Relaxed structures from a DFT study of these cases:
- a Si dangling bond (backed by three Si) with added F near the interface of HfO2 on Si(001)
- a Si dangling bond (backed by three Si) near the interface of HfO2 on Si(001)

They can include metastable forms and reference structures, such as a clean host or a free molecule. Learned potentials proposed many of the starting structures, and made any amorphous part.

A periodic cell (FH4Hf39O90Si104, charge -1), relaxed in r2SCAN:
238
Lattice="10.8885 0 0 0 10.8885 0 -0.3885 -0.5417 31.6355" pbc="T T T"
O 1.29 9.324 0.129
O 1.199 4.137 0.248
Si 7.645 8.361 0.348
Si 0.154 10.483 0.4
Si 5.345 10.684 0.398
Si 2.422 3.077 0.546
Si 7.446 3.163 0.714
Si 5.825 4.951 0.711
Si 0 5.184 0.661
Si 2.363 8.205 0.666
Si 1.246 1.307 1.678
Si 9.313 9.477 1.67
Si 6.536 1.311 1.805
Si 6.716 6.771 1.85
Si 3.908 9.492 1.832
Si 9.309 4.011 1.914
Si 3.967 4.125 1.943
Si 1.165 6.723 1.99
Si 8.016 -0.022 3.095
Si 10.741 2.603 3.148
Si 5.293 8.12 3.126
Si 2.548 -0.008 3.174
Si 5.21 2.63 3.248
Si 10.612 8.134 3.171
Si 8.044 5.449 3.288
Si 2.653 5.5 3.341
Si 9.361 1.296 4.528
Si 1.217 4.03 4.511
Si 1.114 9.512 4.505
Si 6.663 9.504 4.485
Si 3.873 1.304 4.619
Si 6.633 4.004 4.556
Si 9.384 6.787 4.644
Si 4.026 6.902 4.731
F 5.126 7.988 5.804
Si 5.279 -0.054 5.911
Si 10.682 -0.047 5.92
Si 2.51 2.674 5.943
Si 8.011 2.659 5.902
Si 10.752 5.373 5.919
Si 7.985 8.141 5.934
Si 2.43 8.166 5.923
Si 5.28 5.307 5.957
Si 1.154 1.313 7.287
Si 6.63 1.312 7.282
Si 3.893 4.001 7.321
Si 9.363 4.032 7.265
Si 6.636 6.743 7.292
Si 1.168 6.753 7.313
Si 3.871 9.493 7.277
Si 9.344 9.477 7.307
Si 2.543 -0.023 8.634
Si 10.707 2.686 8.643
Si 8.026 5.41 8.627
Si 5.247 8.116 8.644
Si 7.979 -0.051 8.669
Si 5.273 2.658 8.674
Si 2.557 5.406 8.676
Si 10.696 8.113 8.676
Si 3.879 1.308 10.028
Si 9.355 1.332 10.009
Si 1.179 4.034 10.032
Si 6.661 4.065 9.981
Si 9.352 6.738 10.043
Si 3.932 6.763 10.043
Si 1.206 9.492 9.993
Si 6.59 9.468 10.025
Si -0.139 -0.021 11.343
Si 5.223 -0.054 11.389
Si 2.541 2.673 11.405
Si 8.014 2.731 11.351
Si 5.303 5.382 11.381
Si 10.727 5.398 11.415
Si 2.557 8.138 11.37
Si 7.939 8.075 11.37
Si 6.578 1.412 12.635
Si 9.349 9.482 12.595
Si 3.935 4.026 12.737
Si 1.243 6.76 12.737
Si 1.19 1.313 12.798
Si 9.365 4.045 12.798
Si 6.618 6.715 12.815
Si 3.879 9.469 12.798
Si 7.985 0.034 13.819
Si 10.688 8.14 13.966
Si 5.271 2.686 14.142
Si 2.65 5.409 14.11
Si 2.542 -0.04 14.199
Si -0.126 2.716 14.178
Si 7.997 5.359 14.211
Si 5.218 8.072 14.154
Si 6.683 9.583 15.163
Si 9.239 1.311 15.311
Si 9.47 6.756 15.42
Si 1.12 9.411 15.439
Si 1.314 4.084 15.528
Si 3.962 1.294 15.575
Si 6.596 4.013 15.617
Si 3.924 6.717 15.658
Si 8.118 8.335 16.442
Si 10.33 10.595 16.566
Si 0.34 5.859 16.727
Si 1.983 7.613 16.674
Si 5.557 -0.022 16.757
Si 7.684 2.285 16.797
Si 2.917 2.957 16.901
Si 5.148 5.197 17.117
O 9.183 9.48 17.213
O 6.639 1.099 17.344
O 6.988 7.641 17.344
O 4.037 4.009 17.594
O 10.59 0.425 18.03
H 8.383 2.83 17.988
O 5.008 9.884 17.974
H 2.154 8.044 18.081
O -0.014 5.417 18.243
O 2.353 2.323 18.301
O 5.738 5.753 18.546
Hf 5.976 8.003 19.037
Hf 9.226 10.235 19.315
O 7.715 8.988 19.413
Hf 0.993 1.401 19.467
O 1.675 10.3 19.549
O 3.911 7.895 19.585
Hf 3.68 10.006 19.711
O 10.574 2.845 19.79
O 8.086 0.907 19.889
O 4.33 1.069 19.933
O 8.58 6.156 19.856
O 5.974 3.019 20.04
Hf 10.117 4.865 19.983
Hf 3.938 3.177 20.2
O 10.114 8.751 20.315
Hf 6.831 4.964 20.448
O 2.482 4.569 20.486
O 5.491 9.737 20.63
O 8.505 3.782 20.664
O 10.487 0.383 20.791
Hf 6.248 0.91 20.778
O 6.519 7.135 20.751
O 2.085 1.978 21.073
O 4.817 5.07 21.056
Hf 3.342 6.628 21.144
Hf 8.382 7.857 21.179
Hf 9.213 2.016 21.39
Hf 0.863 9.592 21.486
O 0.355 5.291 21.554
O 1.527 7.658 21.581
O 2.957 10.079 21.642
O 7.635 9.908 21.888
O 7.315 1.95 22.19
O 4.042 2.898 22.239
Hf 1.674 3.823 22.292
O 4.428 7.679 22.335
O 9.15 6.365 22.425
O 6.908 4.959 22.498
O 5.247 0.486 22.646
O -0.218 2.841 22.562
Hf 3.202 0.882 22.748
Hf 5.706 9.129 22.759
O 3.041 5.45 22.939
O 10.2 8.755 22.866
Hf 0.174 6.781 23.01
Hf 5.023 4.547 23.225
O 7.424 7.977 23.248
O 1.084 -0.22 23.262
O 9.231 0.785 23.404
O 2.048 2.278 23.69
Hf 8.63 9.771 23.723
Hf 7.851 6.021 24.027
Hf 0.216 1.501 24.098
Hf 6.798 1.504 24.107
O 0.876 5.059 24.072
O 1.655 7.75 24.345
O 5.985 3.258 24.394
O 6.686 10.371 24.427
O 3.314 -0.227 24.496
O 5.745 6.008 24.518
O 9.952 6.675 24.848
O 4.978 8.611 24.755
Hf 2.631 6.015 24.965
O 3.681 4.264 25.102
O 8.564 4.437 25.226
Hf 1.667 9.597 25.274
O 0.265 2.885 25.547
O 5.15 1.351 25.607
O 8.867 9.636 25.711
O 0.741 0.426 25.798
O 8.011 1.533 25.771
Hf 10.538 4.831 25.786
O 7.672 7.067 25.842
Hf 4.788 10.291 25.906
Hf 5.695 7.277 26.1
Hf 4.404 3.013 26.417
O 3.683 6.86 26.49
O 1.434 5.696 26.564
Hf 9.43 7.794 26.582
O 0.359 8.738 26.72
O 3.058 9.515 26.787
Hf 7.83 3.301 26.869
O 5.972 4.194 26.896
O 6.235 9.208 27.054
Hf 8.029 -0.126 27.327
O 2.531 2.711 27.349
Hf 0.503 1.85 27.369
O 9.807 3.411 27.37
O 9.911 6.019 27.524
O 4.515 0.33 27.945
O 9.836 0.525 27.866
O 7.121 1.706 28.032
Hf 2.393 6.707 28.146
O 6.138 6.74 28.106
O 8.925 8.927 28.219
O 1.452 0.247 28.552
O 3.712 5.292 28.664
Hf -0.057 9.749 28.708
O 4.759 2.955 28.756
O 7.852 4.334 28.753
Hf 3.133 9.958 28.826
Hf 5.886 4.898 28.887
Hf 10.134 4.655 29.04
O 1.638 8.495 29.001
O 0.561 2.999 29.098
O 6.941 -0.446 29.194
Hf 2.536 3.637 29.169
O 1.241 5.396 29.19
O 4.329 8.388 29.182
Hf 6.33 8.483 29.187
Hf 5.658 1.175 29.291
O 7.494 7.353 30.446
O 10.217 10.286 30.518
O 4.413 -0.073 30.599
O 2.807 2.437 30.744
O 5.353 4.852 30.786
H 7.259 2.289 30.861
O 9.798 5.138 30.924
H 2.622 6.987 31.14
O 6.056 8.976 31.522

A periodic cell (FH4Hf39O90Si104, charge +1), relaxed in r2SCAN:
238
Lattice="10.8885 0 0 0 10.8885 0 -0.3885 -0.5417 31.6355" pbc="T T T"
O 1.362 9.328 0.15
O 1.245 4.142 0.263
Si 7.676 8.366 0.36
Si 0.186 10.452 0.381
Si 5.406 10.701 0.414
Si 2.444 3.049 0.511
Si 0.019 5.168 0.628
Si 2.421 8.182 0.643
Si 7.494 3.152 0.71
Si 5.871 4.945 0.704
Si 1.272 1.289 1.647
Si 9.363 9.449 1.684
Si 6.588 1.313 1.825
Si 3.97 9.45 1.828
Si 9.356 3.992 1.893
Si 4.016 4.074 1.903
Si 6.738 6.769 1.871
Si 1.171 6.728 1.95
Si 2.585 -0.046 3.112
Si 8.055 -0.045 3.098
Si 10.77 2.576 3.124
Si 2.624 5.417 3.238
Si 8.122 5.454 3.246
Si 5.316 8.092 3.202
Si 10.664 8.13 3.193
Si 5.265 2.629 3.252
Si 3.927 1.23 4.546
Si 9.404 1.277 4.522
Si 1.233 4.001 4.504
Si 6.716 4.029 4.504
Si 1.196 9.502 4.506
Si 6.702 9.479 4.502
Si 3.935 6.777 4.599
Si 9.422 6.777 4.645
Si 2.55 2.584 5.847
Si 5.33 -0.085 5.894
Si 10.739 -0.051 5.919
Si 8.058 2.664 5.881
Si 5.379 5.411 5.858
Si 10.788 5.367 5.927
Si 8.014 8.142 5.935
Si 2.559 8.158 5.914
Si 4.239 3.721 6.985
Si 6.732 1.252 7.248
Si 1.19 1.328 7.296
Si 9.38 4.045 7.264
Si 1.154 6.835 7.291
Si 6.65 6.784 7.297
Si 3.928 9.502 7.269
Si 9.367 9.498 7.304
F 3.289 4.623 8.148
Si 2.563 -0.029 8.621
Si 5.399 2.574 8.645
Si 10.721 2.714 8.648
Si 8.03 5.427 8.615
Si 5.253 8.138 8.642
Si 8.029 -0.057 8.688
Si 10.687 8.16 8.693
Si 2.252 5.734 9.017
Si 3.877 1.339 9.998
Si 9.363 1.37 10.022
Si 6.653 4.099 9.964
Si 9.328 6.774 10.046
Si 1.203 9.534 10.007
Si 6.589 9.502 10.029
Si 3.93 6.894 10.147
Si 1.062 4.067 10.151
Si 5.211 -0.011 11.388
Si 10.747 0.019 11.357
Si 2.541 2.709 11.405
Si 8.001 2.771 11.352
Si 5.284 5.404 11.387
Si 7.922 8.108 11.382
Si 2.529 8.236 11.45
Si 10.637 5.45 11.498
Si 6.569 1.447 12.634
Si 9.342 9.514 12.601
Si 3.924 4.054 12.749
Si 1.184 1.352 12.808
Si 9.305 4.073 12.85
Si 6.6 6.743 12.823
Si 1.219 6.798 12.767
Si 3.873 9.547 12.843
Si 7.973 0.065 13.819
Si 10.666 8.175 13.992
Si 5.262 2.713 14.149
Si 2.632 5.436 14.119
Si 2.525 0.015 14.233
Si -0.146 2.748 14.187
Si 7.953 5.391 14.25
Si 5.199 8.106 14.161
Si 6.669 9.614 15.162
Si 9.222 1.337 15.316
Si 9.444 6.785 15.437
Si 1.292 4.113 15.531
Si 1.104 9.446 15.454
Si 3.953 1.338 15.59
Si 6.566 4.038 15.641
Si 3.905 6.748 15.661
Si 8.088 8.361 16.454
Si 10.305 -0.269 16.575
Si 0.319 5.885 16.735
Si 1.964 7.64 16.679
Si 5.538 0.002 16.763
Si 7.669 2.309 16.811
Si 2.89 2.987 16.91
Si 5.117 5.223 17.13
O 9.159 9.502 17.206
O 6.627 1.118 17.34
O 6.938 7.668 17.325
O 3.995 4.05 17.59
O 10.563 0.446 18.031
H 8.376 2.852 17.995
O 4.978 9.905 17.959
H 2.149 8.065 18.083
O -0.027 5.423 18.238
O 2.326 2.328 18.289
O 5.717 5.774 18.547
Hf 5.956 8.011 19.054
Hf 9.211 10.241 19.321
O 7.706 8.985 19.402
Hf 0.977 1.406 19.476
O 1.652 10.3 19.536
O 3.889 7.896 19.575
Hf 3.655 10.007 19.706
O 10.556 2.848 19.791
O 8.556 6.155 19.837
O 8.068 0.911 19.883
O 4.314 1.068 19.93
O 5.962 3.022 20.02
Hf 10.094 4.866 19.982
Hf 3.93 3.176 20.214
O 10.106 8.747 20.297
O 2.469 4.561 20.486
Hf 6.816 4.962 20.45
O 5.477 9.729 20.611
O 8.488 3.783 20.667
O 10.469 0.384 20.791
Hf 6.23 0.903 20.771
O 6.505 7.139 20.761
O 2.075 1.975 21.074
O 4.803 5.063 21.056
Hf 3.321 6.619 21.136
Hf 8.379 7.855 21.173
Hf 9.192 2.016 21.391
O 0.339 5.284 21.546
Hf 0.844 9.582 21.476
O 1.509 7.65 21.576
O 2.934 10.077 21.632
O 7.62 9.899 21.877
O 7.288 1.95 22.182
O 4.047 2.877 22.243
Hf 1.649 3.815 22.288
O 4.402 7.677 22.326
O 9.129 6.349 22.407
O 6.891 4.942 22.497
O 5.235 0.464 22.641
O -0.236 2.833 22.564
Hf 3.192 0.871 22.746
Hf 5.694 9.11 22.745
O 10.17 8.738 22.841
O 3.027 5.439 22.93
Hf 0.151 6.772 22.998
Hf 5.008 4.531 23.225
O 7.414 7.97 23.247
O 1.059 -0.249 23.268
O 9.207 0.782 23.393
O 2.031 2.261 23.682
Hf 8.614 9.764 23.714
Hf 7.83 6.014 24.013
Hf 0.2 1.482 24.089
Hf 6.778 1.494 24.093
O 0.858 5.046 24.056
O 1.628 7.736 24.342
O 5.982 3.255 24.415
O 6.671 10.361 24.43
O 3.295 -0.249 24.492
O 5.72 6.001 24.508
O 4.965 8.593 24.746
O 9.928 6.662 24.833
Hf 2.614 6 24.943
O 3.659 4.247 25.083
O 8.545 4.423 25.204
Hf 1.655 9.583 25.259
O 0.248 2.863 25.54
O 5.126 1.338 25.583
O 8.869 9.621 25.701
O 0.722 0.402 25.797
O 7.997 1.52 25.759
Hf 10.513 4.806 25.76
O 7.646 7.043 25.842
Hf 4.789 10.277 25.884
Hf 5.67 7.26 26.091
Hf 4.388 3.002 26.394
O 1.407 5.658 26.539
O 3.658 6.832 26.488
Hf 9.403 7.773 26.565
O 0.349 8.708 26.736
Hf 7.798 3.297 26.837
O 3.06 9.481 26.78
O 5.94 4.203 26.888
O 6.235 9.205 27.042
Hf 8.014 -0.123 27.301
O 2.51 2.7 27.333
Hf 0.483 1.829 27.358
O 9.774 3.382 27.354
O 9.893 5.994 27.504
O 4.495 0.33 27.93
O 9.824 0.497 27.865
O 7.098 1.713 28.009
Hf 2.321 6.662 28.108
O 6.114 6.741 28.108
O 8.889 8.898 28.212
O 1.44 0.218 28.549
O 4.735 2.962 28.75
O 7.828 4.333 28.738
O 3.673 5.298 28.687
Hf -0.063 9.719 28.671
Hf 3.13 9.923 28.786
Hf 5.858 4.897 28.866
Hf 10.086 4.625 29.009
O 1.656 8.457 28.996
O 0.534 2.974 29.092
Hf 2.511 3.621 29.143
O 6.947 -0.429 29.18
O 1.195 5.364 29.176
Hf 6.4 8.488 29.159
Hf 5.635 1.173 29.262
O 4.422 8.484 29.272
O 7.521 7.344 30.473
O 10.218 10.214 30.512
O 4.471 -0.005 30.668
O 2.808 2.407 30.715
O 5.379 4.847 30.794
H 7.326 2.277 30.872
O 9.788 5.108 30.916
H 2.656 6.947 31.12
O 6.143 9.018 31.581

A periodic cell (FH4Hf39O90Si104, net moment 1 μB), relaxed in r2SCAN:
238
Lattice="10.8885 0 0 0 10.8885 0 -0.3885 -0.5417 31.6355" pbc="T T T"
O 1.237 4.208 0.243
O 1.377 9.379 0.159
Si 7.69 8.394 0.362
Si 0.188 10.49 0.392
Si 5.413 10.728 0.425
Si 2.428 3.109 0.517
Si 0 5.211 0.641
Si 7.481 3.187 0.736
Si 5.861 4.982 0.717
Si 2.43 8.237 0.678
Si 1.251 1.364 1.628
Si 9.367 9.48 1.697
Si 6.577 1.347 1.852
Si 9.339 4.034 1.93
Si 4.001 4.116 1.921
Si 6.76 6.801 1.869
Si 3.975 9.518 1.86
Si 1.168 6.765 1.955
Si 8.056 -0.015 3.111
Si 2.609 0.103 3.09
Si 10.753 2.603 3.147
Si 5.35 8.139 3.188
Si 10.675 8.162 3.205
Si 5.256 2.682 3.279
Si 2.598 5.449 3.263
Si 8.095 5.486 3.298
Si 1.202 9.646 4.404
Si 1.215 4.012 4.537
Si 6.71 9.518 4.525
Si 3.912 1.339 4.618
Si 9.386 1.295 4.556
Si 6.663 4.076 4.581
Si 3.998 6.788 4.562
Si 9.427 6.811 4.671
Si 2.827 8.477 5.617
Si 5.357 -0.001 5.897
Si 10.737 -0.05 5.927
Si 8.009 2.665 5.909
Si 10.698 5.3 5.929
Si 2.547 2.688 5.956
Si 5.293 5.414 5.96
Si 8.011 8.161 5.953
F 1.665 7.659 6.63
Si 1.18 1.323 7.295
Si 6.667 1.333 7.298
Si 3.919 4.045 7.316
Si 9.335 3.997 7.295
Si 6.651 6.789 7.298
Si 9.375 9.487 7.325
Si 4.013 9.576 7.279
Si 0.861 6.417 7.667
Si 2.55 -0.049 8.613
Si 8.001 5.402 8.629
Si 5.262 8.123 8.639
Si 8.001 -0.044 8.67
Si 5.274 2.664 8.657
Si 10.715 2.676 8.659
Si 2.589 5.336 8.756
Si 10.596 8.104 8.786
Si 3.88 1.294 10.013
Si 9.366 1.325 10.024
Si 6.644 4.059 9.987
Si 3.937 6.77 10.05
Si 1.21 9.469 9.994
Si 6.599 9.478 10.027
Si 1.173 3.992 10.079
Si 9.275 6.714 10.109
Si -0.131 -0.039 11.343
Si 8.015 2.73 11.349
Si 5.222 -0.053 11.381
Si 2.538 2.622 11.424
Si 5.294 5.38 11.387
Si 10.712 5.383 11.422
Si 2.558 8.131 11.38
Si 7.889 8.073 11.412
Si 6.576 1.409 12.63
Si 9.345 9.471 12.595
Si 3.926 4.009 12.733
Si 1.234 6.747 12.737
Si 1.183 1.282 12.819
Si 9.358 4.033 12.809
Si 6.588 6.703 12.846
Si 3.878 9.468 12.798
Si 7.982 0.028 13.813
Si 10.682 8.128 13.967
Si 5.267 2.677 14.139
Si 2.639 5.392 14.104
Si 2.537 -0.059 14.212
Si -0.134 2.7 14.181
Si 7.987 5.347 14.218
Si 5.196 8.066 14.169
Si 6.676 9.577 15.158
Si 9.229 1.3 15.312
Si 9.46 6.746 15.418
Si 1.113 9.393 15.445
Si 1.303 4.071 15.524
Si 3.958 1.286 15.573
Si 6.587 4.001 15.619
Si 3.903 6.704 15.659
Si 8.107 8.325 16.438
Si 10.319 10.582 16.563
Si 0.324 5.842 16.723
Si 1.964 7.593 16.68
Si 5.55 -0.03 16.756
Si 7.676 2.275 16.802
Si 2.906 2.945 16.898
Si 5.134 5.186 17.113
O 9.173 9.467 17.206
O 6.632 1.088 17.345
O 6.972 7.632 17.333
O 4.024 4 17.586
O 10.577 0.416 18.024
H 8.378 2.821 17.99
O 4.994 9.874 17.966
H 2.138 8.021 18.086
O -0.033 5.392 18.233
O 2.342 2.309 18.296
O 5.724 5.744 18.539
Hf 5.961 7.992 19.032
Hf 9.214 10.225 19.308
O 7.701 8.979 19.404
Hf 0.979 1.389 19.463
O 1.659 10.286 19.542
O 3.896 7.882 19.576
Hf 3.664 9.993 19.704
O 10.56 2.831 19.79
O 8.563 6.146 19.844
O 8.074 0.896 19.883
O 4.317 1.055 19.93
O 5.96 3.008 20.027
Hf 10.098 4.852 19.976
Hf 3.926 3.163 20.195
O 10.101 8.738 20.302
Hf 6.815 4.951 20.44
O 2.468 4.552 20.48
O 5.475 9.722 20.623
O 8.488 3.771 20.659
O 6.503 7.125 20.746
O 10.473 0.37 20.787
Hf 6.235 0.892 20.77
O 4.802 5.056 21.05
O 2.073 1.963 21.07
Hf 3.326 6.613 21.133
Hf 8.37 7.845 21.167
Hf 9.198 2.004 21.383
O 0.339 5.277 21.544
Hf 0.847 9.577 21.477
O 1.511 7.644 21.575
O 2.939 10.068 21.636
O 7.613 9.902 21.881
O 7.295 1.942 22.181
O 4.036 2.879 22.235
Hf 1.654 3.808 22.282
O 4.407 7.667 22.327
O 9.13 6.349 22.412
O 6.89 4.944 22.491
O 5.234 0.469 22.643
O -0.233 2.826 22.56
Hf 3.191 0.87 22.74
Hf 5.688 9.113 22.747
O 10.176 8.738 22.848
O 3.026 5.435 22.929
Hf 0.153 6.768 22.997
Hf 5.007 4.53 23.218
O 7.408 7.967 23.241
O 1.063 -0.248 23.268
O 9.214 0.775 23.392
O 2.031 2.259 23.683
Hf 8.614 9.76 23.709
Hf 7.827 6.013 24.012
Hf 0.201 1.482 24.09
Hf 6.78 1.494 24.092
O 0.858 5.046 24.058
O 1.633 7.737 24.341
O 5.98 3.254 24.404
O 6.671 10.362 24.431
O 3.299 -0.246 24.493
O 5.719 6 24.509
O 9.93 6.664 24.835
O 4.963 8.596 24.751
Hf 2.614 5.999 24.943
O 3.659 4.246 25.087
O 8.544 4.427 25.204
Hf 1.658 9.585 25.261
O 0.245 2.866 25.54
O 5.131 1.342 25.59
O 8.869 9.627 25.698
O 0.727 0.406 25.799
O 8 1.527 25.757
Hf 10.512 4.811 25.764
O 7.647 7.05 25.838
Hf 4.788 10.281 25.89
Hf 5.671 7.262 26.094
Hf 4.387 3.004 26.402
O 1.407 5.664 26.54
O 3.656 6.838 26.486
Hf 9.406 7.781 26.565
O 0.352 8.71 26.733
Hf 7.797 3.304 26.841
O 3.059 9.492 26.786
O 5.939 4.209 26.886
O 6.234 9.211 27.043
Hf 8.014 -0.116 27.299
O 2.508 2.708 27.337
Hf 0.482 1.837 27.361
O 9.773 3.394 27.356
O 9.889 6.002 27.506
O 4.495 0.34 27.936
O 9.823 0.506 27.864
O 7.099 1.72 28.006
Hf 2.32 6.677 28.109
O 6.114 6.75 28.112
O 8.894 8.909 28.209
O 1.437 0.23 28.552
O 4.736 2.971 28.749
O 7.825 4.341 28.737
O 3.67 5.312 28.687
Hf -0.066 9.729 28.68
Hf 3.13 9.938 28.798
Hf 5.855 4.905 28.874
Hf 10.082 4.638 29.019
O 1.651 8.471 28.997
O 0.529 2.987 29.092
Hf 2.504 3.639 29.147
O 6.948 -0.419 29.176
O 1.19 5.383 29.175
Hf 6.393 8.5 29.17
Hf 5.638 1.184 29.269
O 4.412 8.488 29.268
O 7.531 7.376 30.47
O 10.215 10.227 30.514
O 4.474 0.008 30.665
O 2.804 2.448 30.724
O 5.382 4.869 30.796
H 7.304 2.304 30.893
O 9.768 5.132 30.917
H 2.686 7.011 31.157
O 6.144 9.04 31.574

A periodic cell (FH4Hf39O90Si104, net moment 1 μB), relaxed in r2SCAN:
238
Lattice="10.8885 0 0 0 10.8885 0 -0.3885 -0.5417 31.6355" pbc="T T T"
O 1.313 9.336 0.149
O 1.211 4.156 0.242
Si 7.63 8.363 0.362
Si 0.15 10.472 0.392
Si 5.35 10.689 0.408
Si 2.41 3.064 0.516
Si 10.877 5.18 0.634
Si 7.442 3.16 0.716
Si 5.822 4.954 0.709
Si 2.379 8.203 0.667
Si 1.233 1.311 1.651
Si 9.313 9.463 1.675
Si 6.53 1.314 1.818
Si 9.312 4.008 1.894
Si 3.972 4.085 1.915
Si 6.687 6.779 1.873
Si 3.92 9.479 1.854
Si 1.134 6.734 1.959
Si 2.546 0.006 3.138
Si 8.003 -0.039 3.101
Si 10.727 2.591 3.133
Si 5.271 8.103 3.21
Si 10.62 8.147 3.184
Si 5.223 2.639 3.264
Si 2.585 5.428 3.257
Si 8.054 5.454 3.255
Si 9.352 1.288 4.526
Si 1.189 4.004 4.522
Si 6.644 4.046 4.539
Si 1.152 9.528 4.486
Si 6.653 9.495 4.518
Si 3.873 1.289 4.594
Si 3.905 6.788 4.607
Si 9.366 6.792 4.621
Si 5.28 -0.057 5.917
Si 10.694 -0.049 5.913
Si 2.518 2.647 5.932
Si 8.004 2.672 5.894
Si 5.279 5.367 5.929
Si 10.719 5.381 5.908
Si 7.981 8.148 5.942
Si 2.48 8.168 5.898
Si 1.148 1.317 7.282
Si 6.647 1.31 7.274
Si 3.915 3.961 7.28
Si 9.362 4.028 7.261
Si 1.112 6.78 7.276
Si 6.631 6.777 7.283
Si 3.902 9.491 7.268
Si 9.338 9.503 7.301
F 3.759 6.629 7.461
Si 2.549 -0.027 8.62
Si 8.016 5.418 8.614
Si 2.679 5.537 8.568
Si 8.003 -0.018 8.683
Si 5.284 2.647 8.665
Si 10.743 2.725 8.663
Si 5.259 8.133 8.678
Si 10.677 8.131 8.672
Si 3.881 1.312 10.016
Si 9.382 1.365 10.001
Si 1.255 4.114 9.963
Si 6.649 4.078 9.971
Si 9.348 6.744 10.032
Si 1.213 9.489 9.984
Si 6.615 9.5 10.018
Si 3.955 6.791 10.128
Si -0.124 -0.005 11.341
Si 8.022 2.753 11.349
Si 5.232 -0.039 11.396
Si 2.533 2.698 11.384
Si 5.321 5.388 11.424
Si 10.747 5.394 11.393
Si 7.947 8.091 11.377
Si 2.557 8.162 11.411
Si 6.583 1.432 12.628
Si 9.366 9.491 12.589
Si 3.938 4.02 12.737
Si 1.235 6.763 12.736
Si 1.205 1.332 12.789
Si 9.377 4.066 12.788
Si 6.641 6.727 12.829
Si 3.884 9.497 12.81
Si 7.993 0.045 13.82
Si 10.692 8.148 13.979
Si 2.652 5.412 14.113
Si 2.546 -0.017 14.213
Si -0.122 2.727 14.173
Si 5.279 2.693 14.155
Si 8.013 5.368 14.226
Si 5.222 8.083 14.159
Si 6.681 9.598 15.157
Si 9.244 1.325 15.308
Si 9.474 6.768 15.429
Si 1.127 9.422 15.443
Si 1.31 4.093 15.525
Si 3.967 1.309 15.579
Si 6.604 4.025 15.62
Si 3.928 6.727 15.653
Si 8.111 8.347 16.451
Si 10.328 -0.284 16.569
Si 0.346 5.871 16.739
Si 1.993 7.625 16.679
Si 5.558 -0.013 16.766
Si 7.69 2.294 16.805
Si 2.915 2.969 16.909
Si 5.151 5.208 17.121
O 9.177 9.491 17.205
O 6.645 1.107 17.339
O 6.97 7.652 17.333
O 4.034 4.026 17.581
O 10.585 0.431 18.029
H 8.392 2.834 17.995
O 5.005 9.89 17.969
H 2.175 8.056 18.082
O -0.004 5.418 18.247
O 2.354 2.329 18.301
O 5.739 5.76 18.547
Hf 5.973 8.002 19.05
Hf 9.225 10.237 19.318
O 7.718 8.983 19.406
Hf 0.992 1.402 19.473
O 1.67 10.298 19.543
O 3.909 7.891 19.582
Hf 3.674 10.002 19.712
O 10.57 2.843 19.789
O 8.575 6.151 19.845
O 8.082 0.906 19.886
O 4.329 1.063 19.932
O 5.974 3.016 20.033
Hf 10.111 4.862 19.986
Hf 3.94 3.171 20.213
O 10.116 8.747 20.304
O 2.481 4.56 20.488
Hf 6.83 4.958 20.453
O 5.491 9.727 20.622
O 8.503 3.779 20.67
O 10.484 0.381 20.789
Hf 6.245 0.899 20.778
O 6.52 7.132 20.758
O 2.085 1.97 21.076
O 4.815 5.063 21.058
Hf 3.336 6.62 21.143
Hf 8.388 7.855 21.178
Hf 9.207 2.011 21.393
Hf 0.859 9.584 21.481
O 0.353 5.284 21.551
O 1.522 7.651 21.579
O 2.951 10.072 21.638
O 7.633 9.901 21.881
O 7.306 1.944 22.189
O 4.048 2.884 22.244
Hf 1.667 3.816 22.293
O 4.42 7.673 22.332
O 9.143 6.353 22.414
O 6.903 4.944 22.5
O 5.242 0.47 22.645
O -0.222 2.834 22.562
Hf 3.198 0.87 22.751
Hf 5.704 9.116 22.756
O 3.037 5.442 22.936
O 10.188 8.743 22.851
Hf 0.166 6.774 23.005
Hf 5.018 4.537 23.228
O 7.424 7.971 23.247
O 1.076 -0.235 23.261
O 9.227 0.78 23.397
O 2.043 2.267 23.689
Hf 8.626 9.766 23.719
Hf 7.844 6.015 24.021
Hf 0.212 1.489 24.094
Hf 6.787 1.494 24.103
O 0.869 5.05 24.065
O 1.642 7.741 24.344
O 5.98 3.251 24.409
O 6.684 10.361 24.426
O 3.304 -0.243 24.497
O 5.736 6.002 24.513
O 9.94 6.666 24.839
O 4.973 8.601 24.753
Hf 2.623 6.006 24.957
O 3.671 4.255 25.093
O 8.555 4.427 25.215
Hf 1.66 9.585 25.273
O 0.258 2.872 25.543
O 5.138 1.337 25.599
O 8.87 9.626 25.707
O 0.729 0.41 25.797
O 8.003 1.522 25.765
Hf 10.526 4.816 25.773
O 7.66 7.054 25.841
Hf 4.782 10.279 25.903
Hf 5.684 7.265 26.097
Hf 4.396 3.004 26.405
O 3.671 6.847 26.489
O 1.42 5.678 26.553
Hf 9.416 7.781 26.575
O 0.354 8.719 26.73
O 3.054 9.498 26.79
Hf 7.812 3.294 26.853
O 5.955 4.196 26.893
O 6.233 9.204 27.05
Hf 8.018 -0.13 27.316
O 2.52 2.703 27.339
Hf 0.49 1.836 27.364
O 9.788 3.393 27.36
O 9.9 6.002 27.512
O 4.502 0.325 27.943
O 9.826 0.509 27.865
O 7.103 1.703 28.02
Hf 2.359 6.688 28.13
O 6.13 6.737 28.106
O 8.905 8.909 28.216
O 1.441 0.232 28.552
O 7.838 4.327 28.744
O 3.693 5.295 28.672
Hf -0.064 9.732 28.692
O 4.745 2.955 28.753
Hf 3.127 9.943 28.821
Hf 5.872 4.894 28.879
Hf 10.11 4.639 29.021
O 1.641 8.478 29.005
O 0.546 2.987 29.091
O 6.937 -0.443 29.192
Hf 2.522 3.63 29.151
O 1.218 5.382 29.181
O 4.362 8.42 29.216
Hf 6.352 8.48 29.178
Hf 5.644 1.171 29.28
O 7.483 7.341 30.469
O 10.204 10.248 30.512
O 4.414 -0.055 30.627
O 2.795 2.419 30.723
O 5.356 4.85 30.789
H 7.252 2.284 30.867
O 9.776 5.13 30.909
H 2.633 6.982 31.142
O 6.074 8.996 31.548
